Relaxed structures from a DFT study of these cases:
- an O vacancy with added H near the interface of amorphous Al2O3 on amorphous InGaZnO4
- an O vacancy near the interface of amorphous Al2O3 on amorphous InGaZnO4

They can include metastable forms and reference structures, such as a clean host or a free molecule. Learned potentials proposed many of the starting structures, and made any amorphous part.

A periodic cell (Al52Ga20HIn20O157Zn20, charge +1), relaxed in r2SCAN:
270
Lattice="11 0 0 0 11 0 0 0 25.6374" pbc="T T T"
O 0.269 9.929 0.226
Ga 8.292 3.778 0.339
O 7.571 9.495 0.291
In 2.57 3.966 0.495
Zn 3.55 0.57 0.636
O 5.692 7.207 0.627
Zn 6.934 0.272 0.692
In 3.599 7.558 1.009
Ga 5.675 5.322 1.092
O 8.971 5.343 1.112
O 1.452 7.744 1.097
In 9.418 9.104 1.081
O 5.826 3.244 1.189
In 10.979 6.164 1.223
O 3.824 5.423 1.29
O 3.356 9.84 1.545
O 3.077 2.212 1.627
O 9.081 2.671 1.615
Zn 10.979 2.917 1.644
O 0.409 0.991 1.742
Zn 1.481 9.662 1.831
O 0.942 4.477 2.19
O 5.821 0.303 2.356
O 8.808 10.619 2.485
Ga 5.796 2.132 2.585
O 9.655 7.558 2.556
O 6.384 5.58 2.866
Zn 8.443 5.836 2.967
Ga 10.382 0.317 3.101
O 4.299 7.73 3.054
Ga 2.841 2.039 3.428
Zn 8.855 2.89 3.52
O 0.419 9.741 3.491
In 4.28 9.899 3.453
O 1.045 6.73 3.675
O 7.161 2.103 3.83
O 4.589 2.698 3.896
Zn 4.986 4.71 3.985
Ga 1.347 4.889 3.984
Ga 10.741 8.004 3.991
O 2.902 0.365 4.125
In 7.377 10.934 4.138
Zn 2.873 7.146 4.227
O 9.354 4.568 4.261
In 6.021 7.347 4.285
O 1.644 3.024 4.371
O 10.117 1.487 4.492
O 6.017 9.41 4.465
O 3.207 5.219 4.569
O 7.92 6.913 4.995
Zn 1.616 10.21 5.045
O 2.958 8.842 5.122
Ga 5.718 2.439 5.506
O 6.171 4.249 5.528
O 8.768 10.072 5.48
Zn 0.13 2.971 5.665
O 10.654 8.144 5.789
O 0.853 4.933 5.904
O 6.597 0.915 5.955
In 8.274 5.007 5.961
O 5.065 6.853 6.127
In 2.796 4.077 6.395
In 9.766 0.561 6.482
O 4.146 2.358 6.596
In 8.648 8.252 6.588
O 0.822 10.766 6.735
Zn 0.28 6.553 6.753
In 3.873 8.318 6.931
O 9.728 2.643 7.029
Zn 2.736 0.96 7.108
O 1.496 2.546 7.178
O 4.135 10.427 7.312
Zn 5.653 5.417 7.36
O 9.389 6.325 7.39
O 1.734 7.704 7.622
In 6.346 10.847 7.683
O 7.419 4.443 7.788
O 7.04 8.842 7.82
Ga 0.804 9.314 7.905
O 4.008 4.541 8.045
O 8.437 0.428 8.143
In 8.078 2.562 8.495
Ga 4.415 2.736 8.551
O 6.072 1.892 8.66
O 10.119 9.078 8.667
In 0.244 3.069 8.796
Zn 8.508 5.543 9.021
O 4.189 8.351 9.045
O 3.314 1.205 9.127
Ga 3.864 10.251 9.216
O 5.948 6.139 9.257
O 1.949 9.795 9.354
O 10.921 1.166 9.608
O 9.422 3.826 9.623
Zn 2.263 7.635 9.579
In 6.299 8.173 9.669
O 5.668 10.424 9.841
O 1.714 3.935 9.972
In 9.351 10.912 9.987
Zn 1.629 0.541 10.126
O 8.327 7.075 10.244
Ga 9.989 7.921 10.175
Ga 4.699 5.303 10.299
O 4.557 3.436 10.381
O 0.506 6.963 10.404
Zn 6.094 1.306 10.585
O 8.052 1.491 10.588
O 3.215 6.428 10.755
Ga 2.884 3.021 11.149
O 9.754 9.38 11.353
In 9.208 2.853 11.638
In 1.258 5.374 11.582
O 2.197 1.423 11.705
O 5.901 8.492 11.942
O 3.391 9.368 11.853
O 5.446 5.929 11.999
Zn 7.535 6.255 11.958
Ga 4.234 7.525 11.971
O 10.988 3.694 12.138
O 5.232 1.266 12.293
O 8.13 4.498 12.38
Zn 5.017 10.355 12.379
O 2.832 4.234 12.512
O 10.14 1.149 12.783
Ga 0.968 1.326 13.049
O 8.3 7.708 13.223
Ga 9.791 8.901 13.151
Ga 2.273 9.099 13.319
Zn 4.336 4.924 13.375
O 3.259 7.334 13.502
O 0.55 8.247 13.452
O 0.616 5.584 13.686
Ga 5.911 2.088 13.757
O 7.761 2.201 13.847
Ga 6.689 8.414 13.753
Al 0.04 3.967 13.877
O 1.507 10.77 13.876
O 6.266 10.174 14.047
O 5.866 3.918 14.103
Al 7.828 4.045 14.053
O 1.066 2.616 14.348
In 9.31 1.011 14.748
Al 0.637 6.962 14.699
O 9.499 9.883 14.653
O 9.534 3.851 14.814
O 7.511 5.538 15.023
O 3.058 9.214 15.132
O 5.685 7.561 15.156
Al 3.643 7.477 15.313
O 5.316 1.415 15.431
O 4.103 5.643 15.35
Al 1.89 10.454 15.588
Al 5.823 5.456 15.695
O 10.209 7.24 15.683
Al 6.213 10.89 15.654
O 1.976 6.729 15.779
O 3.066 3.34 15.97
Al 1.385 2.458 16.124
Al 8.637 6.472 16.059
O 7.861 0.256 16.195
Al 2.501 5.02 16.153
Al 9.786 8.963 16.202
O 2.312 0.954 16.34
O 8.1 8.196 16.344
O 10.537 1.836 16.362
O 0.479 9.701 16.385
Al 4.576 2.662 16.503
O 0.734 4.197 16.483
Al 9.857 3.543 16.653
O 5.729 3.974 16.808
Al 6.388 8.093 16.848
O 5.505 9.74 16.766
O 8.102 2.815 17.129
O 8.961 5.112 17.183
O 6.619 6.245 17.289
O 3.945 7.699 17.273
Al 7.291 4.319 17.571
Al 7.968 1.173 17.68
Al 4.161 9.347 17.825
O 2.61 5.211 17.923
O 2.658 10.193 17.902
O 4.298 1.873 18.102
Al 0.958 9.514 18.084
Al 2.71 1.031 18.208
O 1.481 2.366 18.193
O 10.103 8.987 18.337
Al 2.772 6.888 18.355
O 6.554 0.572 18.542
O 10.284 3.462 18.54
Al 1.121 4.296 18.488
O 1.351 7.895 18.595
O 6.541 8.331 18.64
O 9.279 0.924 18.797
Al 10.84 1.809 18.87
O 0.096 5.704 18.902
Al 7.188 6.693 19.064
Al 9.43 4.997 19.201
O 8.905 6.788 19.236
Al 10.619 7.376 19.179
O 0.443 10.878 19.174
O 7.46 4.705 19.295
H 8.092 9.916 19.441
Al 5.393 1.563 19.465
Al 9.626 10.341 19.52
O 4.619 9.444 19.579
Al 6.477 9.964 19.62
O 3.587 6.806 19.932
O 2.976 0.695 20.089
O 1.876 4.275 20.294
O 6.059 6.387 20.408
O 6.073 2.85 20.477
O 0.442 1.88 20.575
Al 5.068 7.835 20.57
Al 1.309 0.251 20.706
O 5.681 0.408 20.81
Al 6.172 4.643 20.826
O 1.998 9.548 20.936
O 9.718 4.695 20.951
Al 2.977 5.522 20.983
O 10.862 7.492 20.956
Al 3.744 10.217 21.056
O 6.72 8.963 21.152
O 9.525 10.386 21.337
Al 1.307 3.083 21.46
O 4.351 4.555 21.616
Al 10.986 5.771 21.765
Al 1.321 8.144 21.756
Al 6.641 1.703 21.855
O 4.129 8.545 21.894
O 1.799 6.409 22.005
Al 7.933 9.761 22.122
O 8.283 2.402 22.276
O 7.161 4.864 22.347
Al 8.841 4.233 22.433
O 0.951 0.285 22.47
O 2.627 2.433 22.506
O 0.491 4.082 22.635
O 3.883 10.981 22.764
Al 4.104 3.345 22.906
O 7.067 0.16 22.955
Al 10.486 10.256 22.969
O 5.589 2.393 23.12
O 9.777 5.943 23.101
Al 2.414 0.815 23.277
O 0.613 8.803 23.281
O 9.023 9.072 23.323
O 4.99 6.483 23.551
Al 4.214 8.014 23.557
Al 6.523 5.771 23.74
Al 5.404 10.884 23.716
Al 8.719 1.786 23.897
Al 9.268 7.409 23.89
O 10.012 0.603 24.217
O 9.332 3.584 24.22
O 5.439 9.18 24.233
Al 0.115 3.999 24.337
O 7.57 7.107 24.274
O 2.833 8.136 24.638
O 4.043 3.488 24.668
O 2.113 0.548 24.94
Al 5.709 2.69 25.031
Al 1.044 8.399 25.011
O 6.653 4.6 25.104
O 5.22 0.838 25.221
O 7.502 1.996 25.186
O 1.01 5.203 25.227
Al 6.588 8.253 25.213
O 0.597 2.624 25.344
O 10.289 7.622 25.321
Al 0.435 0.783 25.529

A periodic cell (Al52Ga20HIn20O157Zn20, charge +2, net moment 1 μB), relaxed in r2SCAN:
270
Lattice="11 0 0 0 11 0 0 0 25.6374" pbc="T T T"
O 7.623 9.538 0.212
O 0.286 9.962 0.225
Ga 8.302 3.816 0.329
In 2.565 3.997 0.471
O 5.689 7.275 0.595
Zn 3.509 0.588 0.681
Zn 6.968 0.284 0.752
In 3.593 7.594 1.04
Ga 5.682 5.361 1.089
O 8.964 5.392 1.085
O 1.45 7.761 1.056
In 9.443 9.126 1.089
O 5.826 3.285 1.211
O 3.833 5.465 1.224
In 10.973 6.191 1.185
O 3.071 2.26 1.62
O 9.079 2.708 1.6
O 3.353 9.851 1.569
O 0.397 1.015 1.744
Zn 10.983 2.944 1.66
Zn 1.48 9.686 1.848
O 0.948 4.517 2.159
O 5.823 0.324 2.37
O 8.782 10.655 2.445
O 9.666 7.575 2.539
Ga 5.8 2.155 2.603
O 6.384 5.618 2.848
Zn 8.448 5.862 2.965
Ga 10.361 0.337 3.096
O 4.31 7.74 3.06
Ga 2.833 2.072 3.425
Zn 8.857 2.914 3.516
O 0.396 9.758 3.477
In 4.275 9.916 3.484
O 1.066 6.76 3.649
O 7.171 2.122 3.83
O 4.583 2.717 3.898
Zn 4.998 4.733 3.992
Ga 1.346 4.915 3.965
Ga 10.746 8.01 3.989
O 2.88 0.387 4.093
O 9.357 4.596 4.245
In 7.376 10.959 4.157
O 1.607 3.046 4.334
Zn 2.888 7.156 4.252
In 6.031 7.369 4.307
O 10.099 1.505 4.479
O 6.022 9.428 4.468
O 3.208 5.225 4.554
O 7.932 6.931 4.993
Zn 1.608 10.231 5.031
O 2.962 8.87 5.112
Ga 5.699 2.458 5.523
O 6.173 4.263 5.521
O 8.785 10.086 5.461
Zn 0.122 2.999 5.659
O 10.664 8.154 5.78
O 0.855 4.957 5.882
O 6.57 0.925 5.95
In 8.282 5.022 5.959
O 5.046 6.859 6.121
In 2.788 4.103 6.399
In 9.772 0.58 6.475
O 4.124 2.371 6.594
In 8.666 8.275 6.605
O 0.829 10.783 6.723
Zn 0.283 6.563 6.754
In 3.867 8.331 6.936
O 9.716 2.66 7.012
Zn 2.712 0.973 7.121
O 1.482 2.568 7.162
O 4.12 10.438 7.314
Zn 5.648 5.429 7.367
O 9.396 6.33 7.385
O 1.746 7.711 7.604
In 6.326 10.858 7.685
O 7.416 4.451 7.777
O 7.031 8.853 7.813
Ga 0.81 9.32 7.881
O 4 4.55 8.047
O 8.423 0.436 8.116
In 8.069 2.568 8.485
O 6.061 1.9 8.648
Ga 4.399 2.741 8.554
O 10.104 9.056 8.591
In 0.243 3.063 8.798
Zn 8.511 5.531 9.012
O 4.181 8.359 9.049
O 3.293 1.211 9.134
Ga 3.849 10.259 9.22
O 5.933 6.138 9.257
O 1.933 9.79 9.348
O 10.914 1.144 9.567
O 9.42 3.818 9.617
Zn 2.257 7.63 9.574
In 6.29 8.172 9.662
O 5.653 10.439 9.843
In 9.332 10.91 9.949
O 1.73 3.889 9.976
Zn 1.605 0.525 10.143
Ga 9.991 7.89 10.095
O 8.323 7.067 10.219
Ga 4.692 5.293 10.303
O 4.559 3.423 10.38
O 0.5 6.925 10.357
Zn 6.084 1.324 10.584
O 8.047 1.488 10.576
O 3.204 6.418 10.755
Ga 2.896 2.974 11.167
O 9.787 9.363 11.263
In 9.209 2.837 11.637
In 1.265 5.338 11.559
O 2.192 1.378 11.729
Zn 7.535 6.233 11.935
O 5.891 8.488 11.915
O 3.38 9.363 11.862
O 5.446 5.92 11.995
Ga 4.226 7.519 11.963
O 10.99 3.669 12.135
O 5.212 1.278 12.291
O 8.144 4.49 12.387
Zn 5.007 10.361 12.357
O 2.847 4.203 12.513
O 10.148 1.143 12.791
Ga 9.806 8.869 13.035
Ga 0.979 1.267 13.088
O 8.3 7.705 13.173
Ga 2.285 9.095 13.342
Zn 4.338 4.921 13.38
O 0.559 8.22 13.417
O 3.279 7.319 13.509
O 0.654 5.535 13.661
Ga 6.685 8.404 13.711
Ga 5.892 2.093 13.759
O 7.746 2.186 13.831
Al 0.05 3.93 13.878
O 6.254 10.161 14.022
O 1.49 10.724 13.951
O 5.877 3.922 14.118
Al 7.827 4.027 14.053
O 1.039 2.565 14.378
O 9.493 9.906 14.499
Al 0.679 6.919 14.649
In 9.313 1.046 14.747
O 9.537 3.775 14.822
O 7.538 5.513 15.045
O 3.061 9.177 15.149
O 5.744 7.55 15.159
Al 3.666 7.454 15.321
O 5.321 1.411 15.438
O 4.125 5.635 15.354
O 10.211 7.186 15.574
Al 6.214 10.881 15.623
Al 5.844 5.457 15.704
Al 1.884 10.384 15.681
O 1.99 6.714 15.771
Al 9.806 8.927 15.925
O 3.085 3.326 15.951
Al 1.416 2.472 16.145
Al 2.51 5.005 16.148
Al 8.661 6.446 16.075
O 7.868 0.245 16.171
O 8.194 8.209 16.346
O 2.24 0.927 16.37
O 0.729 4.21 16.441
O 0.391 9.623 16.437
O 10.553 1.818 16.489
Al 4.574 2.64 16.538
Al 9.88 3.547 16.669
O 5.729 3.98 16.844
Al 6.479 8.12 16.848
O 5.554 9.718 16.756
O 8.101 2.78 17.164
O 8.976 5.093 17.2
O 6.677 6.287 17.305
O 4.004 7.643 17.288
Al 7.305 4.289 17.594
Al 7.968 1.13 17.68
Al 4.21 9.302 17.802
O 2.697 10.085 17.786
O 2.623 5.19 17.918
O 4.269 1.766 18.088
Al 0.941 9.503 18.148
Al 2.587 0.941 18.221
O 1.551 2.478 18.175
Al 2.78 6.864 18.343
O 10.28 3.434 18.543
Al 1.155 4.276 18.514
O 6.595 0.503 18.611
O 1.35 7.85 18.572
O 6.732 8.419 18.65
Al 10.872 1.746 18.662
O 9.296 0.787 18.782
O 10.229 9.062 18.787
O 0.814 0.148 18.864
O 0.127 5.67 18.967
Al 7.226 6.715 19.073
Al 9.458 4.967 19.217
O 7.471 4.684 19.316
O 8.945 6.764 19.253
Al 10.667 7.354 19.281
Al 5.327 1.48 19.474
O 4.622 9.369 19.583
Al 9.269 10.239 19.613
Al 6.475 9.922 19.731
O 3.545 6.759 19.953
O 3.032 0.669 20.127
O 1.886 4.234 20.328
O 6.03 6.37 20.351
O 0.368 1.852 20.534
O 6.048 2.797 20.466
Al 1.28 0.247 20.636
Al 4.976 7.767 20.61
O 5.691 0.344 20.847
Al 6.181 4.616 20.782
O 1.901 9.534 20.842
O 9.715 4.674 20.973
Al 2.974 5.471 21.015
Al 3.678 10.179 21.038
O 10.887 7.424 21.051
H 10.045 0.74 21.162
O 6.561 8.842 21.239
O 9.892 10.763 21.241
Al 1.273 3.029 21.447
O 4.383 4.527 21.634
Al 6.672 1.661 21.797
Al 0.013 5.717 21.796
Al 1.371 8.109 21.767
O 3.953 8.509 21.881
O 1.829 6.363 22.064
O 8.283 2.38 22.258
O 7.142 4.837 22.34
Al 8.834 4.219 22.437
O 0.983 0.294 22.456
O 2.621 2.421 22.499
O 0.474 4.028 22.637
Al 7.29 9.438 22.696
O 3.842 10.925 22.781
Al 4.111 3.291 22.884
O 7.087 0.199 23.007
Al 10.499 10.277 22.972
O 5.514 2.174 23.104
O 9.788 5.909 23.134
O 9.003 9.095 23.083
Al 2.405 0.815 23.279
O 0.62 8.815 23.279
O 5.034 6.575 23.505
Al 4.247 8.094 23.542
Al 5.364 0.183 23.671
Al 6.535 5.801 23.708
Al 9.33 7.452 23.798
Al 8.672 1.757 23.899
O 5.728 9.249 23.944
O 7.584 7.209 24.149
O 9.997 0.596 24.207
O 9.304 3.563 24.215
Al 0.089 4.003 24.334
O 4.086 3.499 24.64
O 2.92 8.28 24.666
O 2.111 0.58 24.948
Al 1.077 8.46 25.01
Al 5.69 2.694 25.108
O 6.662 4.668 25.106
O 7.465 2.016 25.189
O 1.004 5.22 25.193
Al 6.626 8.275 25.217
O 5.191 0.851 25.3
O 0.582 2.643 25.347
O 10.274 7.69 25.274
Al 0.434 0.813 25.539

A periodic cell (Al52Ga20HIn20O157Zn20, charge +3), relaxed in r2SCAN:
270
Lattice="11 0 0 0 11 0 0 0 25.6374" pbc="T T T"
Al 0.402 1.087 0.034
O 7.516 9.618 0.216
O 0.014 10.112 0.171
O 5.679 7.297 0.394
Ga 8.469 3.617 0.464
In 2.626 3.954 0.537
Zn 3.559 0.561 0.592
Zn 6.757 0.3 0.677
O 1.463 7.671 0.903
Ga 5.716 5.413 0.966
In 3.667 7.598 1.095
In 9.287 9.144 1.145
O 5.88 3.397 1.162
O 8.832 5.265 1.179
O 3.858 5.455 1.251
In 10.802 6.256 1.296
Zn 1.368 9.578 1.506
O 3.281 9.822 1.503
O 3.25 2.217 1.655
O 9.311 2.584 1.729
O 0.56 1.075 1.84
O 1.032 4.709 2.049
Zn 0.155 3.007 2.058
O 5.646 0.382 2.305
Ga 5.613 2.218 2.513
O 8.766 10.67 2.509
O 9.571 7.565 2.626
O 6.332 5.734 2.799
Zn 8.341 5.846 3.034
Ga 10.381 0.353 3.058
O 4.308 7.786 3.081
Ga 2.796 2.072 3.435
O 0.407 9.74 3.352
In 4.199 9.973 3.449
Zn 8.772 2.871 3.577
O 1.044 6.826 3.643
O 7.041 2.143 3.732
O 4.513 2.804 3.91
Zn 4.995 4.805 3.932
Ga 1.363 4.99 3.93
O 1.35 3.057 4.002
Ga 10.716 8.069 3.998
In 7.356 0.01 4.156
O 2.874 0.452 4.228
O 9.329 4.564 4.255
Zn 2.878 7.185 4.26
In 6.031 7.446 4.324
O 5.968 9.51 4.437
O 10.057 1.47 4.493
O 3.185 5.227 4.552
O 7.906 6.943 5.028
Zn 1.532 10.218 4.973
O 2.924 8.898 5.099
Ga 5.713 2.52 5.466
O 6.182 4.328 5.48
O 8.724 10.086 5.493
Zn 0.117 3.014 5.607
O 0.873 4.965 5.84
O 10.666 8.196 5.796
O 6.641 1.029 5.957
In 8.282 5.032 5.974
O 5.007 6.875 6.101
In 9.763 0.573 6.478
In 2.812 4.198 6.461
O 4.155 2.451 6.582
In 8.666 8.281 6.624
Zn 0.284 6.573 6.736
O 0.811 10.781 6.699
In 3.839 8.359 6.912
Zn 2.759 0.999 7.01
O 9.748 2.67 7.021
O 1.508 2.596 7.063
O 4.159 10.466 7.265
Zn 5.668 5.466 7.351
O 9.411 6.331 7.382
O 1.732 7.71 7.601
In 6.351 10.88 7.644
O 7.414 4.453 7.781
O 7.021 8.867 7.804
Ga 0.793 9.325 7.868
O 8.435 0.44 8.136
O 4.031 4.589 8.098
In 8.081 2.57 8.485
Ga 4.419 2.74 8.54
O 6.075 1.895 8.642
O 10.111 9.064 8.65
In 0.242 3.051 8.75
Zn 8.531 5.534 9.017
O 4.171 8.371 9.008
O 3.288 1.226 9.068
Ga 3.85 10.28 9.161
O 5.955 6.15 9.254
O 1.945 9.805 9.312
O 10.917 1.148 9.547
O 9.421 3.816 9.631
Zn 2.26 7.654 9.577
In 6.271 8.185 9.635
O 5.629 10.44 9.842
O 1.718 3.882 9.95
In 9.351 10.905 9.975
Zn 1.621 0.547 10.089
O 8.336 7.061 10.238
Ga 10 7.906 10.168
Ga 4.687 5.283 10.254
O 4.571 3.409 10.374
O 0.514 6.938 10.395
Zn 6.093 1.319 10.558
O 8.05 1.479 10.591
O 3.209 6.399 10.723
Ga 2.901 2.984 11.149
O 9.771 9.374 11.343
In 1.26 5.314 11.546
O 2.193 1.387 11.691
In 9.185 2.829 11.662
O 3.367 9.294 11.804
Zn 7.541 6.204 11.91
O 5.874 8.48 11.872
O 5.448 5.904 11.989
Ga 4.212 7.459 11.961
O 10.999 3.601 12.144
Zn 4.961 10.338 12.243
O 5.23 1.226 12.266
O 2.862 4.211 12.501
O 8.157 4.494 12.459
O 10.118 1.084 12.814
Ga 0.947 1.289 13.026
Ga 9.819 8.904 13.14
O 8.319 7.71 13.205
Ga 2.288 9.074 13.286
Zn 4.394 4.853 13.389
O 0.572 8.217 13.415
O 3.235 7.297 13.505
O 0.637 5.505 13.647
Ga 6.689 8.429 13.591
Ga 5.931 2.016 13.727
O 7.782 2.154 13.881
Al 0.023 3.905 13.881
O 1.549 10.741 13.854
O 6.182 10.131 14.047
O 5.875 3.818 14.092
Al 7.774 4.014 14.112
O 1.027 2.54 14.374
Al 0.712 6.901 14.608
O 9.595 9.839 14.699
In 9.288 0.942 14.795
O 9.524 3.844 14.869
O 7.47 5.524 15.142
O 5.74 7.566 15.072
O 3.148 9.202 15.109
Al 3.607 7.453 15.315
O 5.299 1.434 15.44
O 4.147 5.658 15.388
Al 1.963 10.423 15.545
O 10.313 7.135 15.629
Al 6.095 10.874 15.629
O 1.981 6.672 15.771
O 3.083 3.321 15.906
Al 5.832 5.684 15.886
Al 8.774 6.379 16.005
Al 1.422 2.389 16.128
Al 2.506 4.975 16.149
O 7.73 0.173 16.189
Al 9.981 8.857 16.184
O 8.274 8.13 16.336
O 2.351 0.883 16.374
O 10.554 1.739 16.437
O 0.648 9.591 16.387
Al 4.64 2.776 16.475
O 0.733 4.102 16.511
Al 6.559 8.22 16.525
Al 9.882 3.455 16.676
O 5.773 4.153 16.888
O 5.597 9.665 16.881
O 8.068 2.671 17.119
O 8.925 5.051 17.213
O 3.896 7.645 17.317
O 6.511 6.717 17.473
Al 7.36 4.155 17.629
Al 7.781 1.053 17.694
O 2.613 5.101 17.925
O 4.354 1.999 18.038
Al 4.254 9.22 17.956
O 2.812 10.151 18.041
Al 1.08 9.503 18.118
Al 2.815 1.015 18.205
O 1.502 2.281 18.242
O 10.186 8.812 18.198
Al 2.773 6.766 18.37
Al 1.12 4.149 18.484
O 10.246 3.321 18.557
O 9.146 0.609 18.657
Al 10.789 1.581 18.742
O 1.438 7.862 18.666
O 6.437 0.519 18.751
O 0.125 5.606 18.85
Al 7.36 7.154 19.024
O 0.463 10.879 19.049
O 7.59 9.044 19.079
Al 9.448 4.929 19.217
Al 10.746 7.283 19.181
Al 9.232 9.928 19.193
O 7.556 4.559 19.307
O 8.995 6.739 19.287
Al 5.159 1.523 19.594
O 4.841 9.145 19.748
O 3.57 0.686 19.961
O 3.511 6.538 19.995
Al 6.411 10.093 19.96
O 6.187 6.57 20.241
O 1.756 4.091 20.305
O 5.997 2.879 20.475
O 0.188 1.694 20.643
Al 6.354 4.691 20.642
Al 4.759 7.442 20.88
O 1.697 9.694 20.901
O 9.561 10.268 20.949
Al 0.333 10.923 20.924
O 9.762 4.715 20.965
Al 2.844 5.275 21.041
O 10.99 7.472 20.958
Al 3.424 10.216 21.011
O 5.967 0.405 21.123
Al 1.087 2.935 21.458
H 7.275 8.219 21.465
O 7.052 9.154 21.572
O 4.255 4.474 21.72
Al 6.765 1.886 21.811
Al 10.991 5.788 21.776
Al 1.49 8.104 21.787
O 3.543 8.502 21.836
O 1.783 6.274 22.074
O 7.195 4.95 22.212
O 8.335 2.577 22.302
Al 8.394 10.086 22.317
O 2.467 2.292 22.447
Al 8.889 4.333 22.486
O 0.707 0.028 22.728
O 0.415 4.026 22.663
O 5.209 6.912 22.652
O 3.746 10.942 22.706
Al 3.985 3.165 22.86
O 5.517 2.194 23.071
O 9.752 6.019 23.083
O 7.474 0.39 23.152
Al 2.248 0.722 23.27
Al 4.261 8.189 23.433
O 9.37 9.182 23.438
Al 5.417 0.192 23.506
Al 6.433 5.917 23.482
O 0.905 8.454 23.518
Al 8.641 1.785 23.912
Al 9.23 7.439 23.941
O 7.473 7.284 24.025
O 5.439 9.385 24.024
Al 10.899 9.993 23.986
O 9.347 3.706 24.317
Al 0.11 4.133 24.369
O 10.043 0.9 24.462
O 3.936 3.39 24.605
O 3.195 7.57 24.615
O 6.254 4.769 24.817
Al 1.462 7.29 24.766
O 2.016 0.623 24.977
Al 5.686 2.864 25.019
O 0.928 5.581 24.99
Al 6.561 8.429 25.059
O 5.215 0.916 25.171
O 7.471 2.207 25.223
O 0.762 2.935 25.502
O 9.946 7.585 25.506
